Relaxed crystal structures

Y2AgF7 (R-3m), relaxed in r2SCAN:
{"group": "R-3m", "cell": {"a": 3.937, "c": 32.614}, "sites": [["Ag", "3a", 0, 0, 0], ["Y", "6c", 0, 0, 0.4331], ["F", "3b", 0, 0, 0.5], ["F", "6c", 0, 0, 0.0848], ["F", "6c", 0, 0, 0.2194], ["F", "6c", 0, 0, 0.3672]]}

KAgF3 (Pnma), relaxed in HSE06:
{"group": "Pnma", "cell": {"a": 6.323, "b": 8.317, "c": 6.326}, "sites": [["Ag", "4b", 0, 0, 0.5], ["K", "4c", 0.0411, 0.25, 0.9919], ["F", "4c", 0.4638, 0.25, 0.0877], ["F", "8d", 0.2632, 0.0463, 0.6795]]}

LiAgF4 (P21/c), relaxed in r2SCAN:
{"group": "P2_1/c", "cell": {"a": 5.416, "b": 4.753, "c": 6.168, "beta": 110.89}, "sites": [["Ag", "2a", 0, 0, 0], ["Li", "2d", 0.5, 0, 0.5], ["F", "4e", 0.8298, 0.3081, 0.0918], ["F", "4e", 0.3385, 0.1745, 0.1666]]}

Li2Ag5F12 (Pnnn), relaxed in r2SCAN:
{"group": "Pnnn", "origin": 2, "cell": {"a": 7.785, "b": 7.861, "c": 8.407}, "sites": [["Ag", "4e", 0.5, 0.5, 0.5], ["Li", "4f", 0, 0, 0], ["Ag", "2b", 0.75, 0.25, 0.25], ["Ag", "2c", 0.25, 0.25, 0.75], ["Ag", "2d", 0.25, 0.75, 0.25], ["F", "8m", 0.2486, 0.4377, 0.571], ["F", "8m", 0.5633, 0.2483, 0.4295], ["F", "8m", 0.445, 0.5711, 0.2209]]}

AgTiF6 (P-1), relaxed in r2SCAN:
{"group": "P-1", "cell": {"a": 5.071, "b": 5.198, "c": 5.503, "alpha": 115.51, "beta": 89.2, "gamma": 119.11}, "sites": [["Ag", "1a", 0, 0, 0], ["Ti", "1f", 0.5, 0, 0.5], ["F", "2i", 0.439, 0.5825, 0.2879], ["F", "2i", 0.7445, 0.1522, 0.2711], ["F", "2i", 0.1368, 0.8648, 0.2631]]}

Li2Ag5F12 (P-1), relaxed in r2SCAN:
{"group": "P-1", "cell": {"a": 3.876, "b": 5.514, "c": 16.188, "alpha": 95.7, "beta": 87.09, "gamma": 46.35}, "sites": [["Ag", "1a", 0, 0, 0], ["Ag", "2i", 0.5432, 0.7762, 0.1701], ["Ag", "2i", 1.0692, 0.5675, 0.342], ["Li", "2i", 0.1449, 0.7936, 0.5523], ["F", "2i", 0.2702, 0.1263, 0.0862], ["F", "2i", 0.2709, 0.6515, 0.0841], ["F", "2i", 0.8154, -0.0964, 0.2548], ["F", "2i", 0.804, 0.4342, 0.2565], ["F", "2i", 0.3406, 0.2038, 0.4175], ["F", "2i", 0.3161, 0.707, 0.4328]]}

Ag5(HF2)2F8 (C2/m), relaxed in r2SCAN:
{"group": "C2/m", "cell": {"a": 5.676, "b": 5.619, "c": 16.264, "beta": 108.61}, "sites": [["Ag", "2a", 0, 0, 0], ["Ag", "4i", 0.5104, 0, 0.1738], ["Ag", "4i", 1.0201, 0, 0.3476], ["H", "4f", 0.25, 0.25, 0.5], ["F", "8j", 0.2552, 0.233, 0.0869], ["F", "8j", 0.7666, 0.233, 0.2605], ["F", "8j", 0.2549, 0.252, 0.4307]]}

Ag5(HF2)2F8 (C2/m), relaxed in r2SCAN:
{"group": "C2/m", "cell": {"a": 5.74, "b": 5.688, "c": 15.475, "beta": 104.7}, "sites": [["Ag", "2a", 0, 0, 0], ["Ag", "4i", 0.617, 0, 0.1719], ["Ag", "4i", 0.2346, 0, 0.344], ["H", "4f", 0.25, 0.25, 0.5], ["F", "8j", 0.4125, 0.2499, 0.0859], ["F", "8j", 0.8196, 0.2516, 0.2573], ["F", "8j", 0.1349, 0.2525, 0.4285]]}

Ag5(HF2)2F8 (P21/c), relaxed in r2SCAN:
{"group": "P2_1/a", "cell": {"a": 5.76, "b": 5.633, "c": 15.404, "beta": 104.03}, "sites": [["Ag", "2a", 0, 0, 0], ["Ag", "4e", 0.1108, 0.5003, 0.1723], ["Ag", "4e", 0.2208, 0.0005, 0.3445], ["H", "4e", 0.257, 0.3165, 0.4821], ["F", "4e", 0.9121, 0.301, 0.0651], ["F", "4e", 0.9381, 0.8007, 0.107], ["F", "4e", 0.2825, 0.1988, 0.2367], ["F", "4e", 0.3084, 0.7027, 0.2787], ["F", "4e", 0.1351, 0.311, 0.4056], ["F", "4e", 0.1293, 0.8086, 0.4517]]}
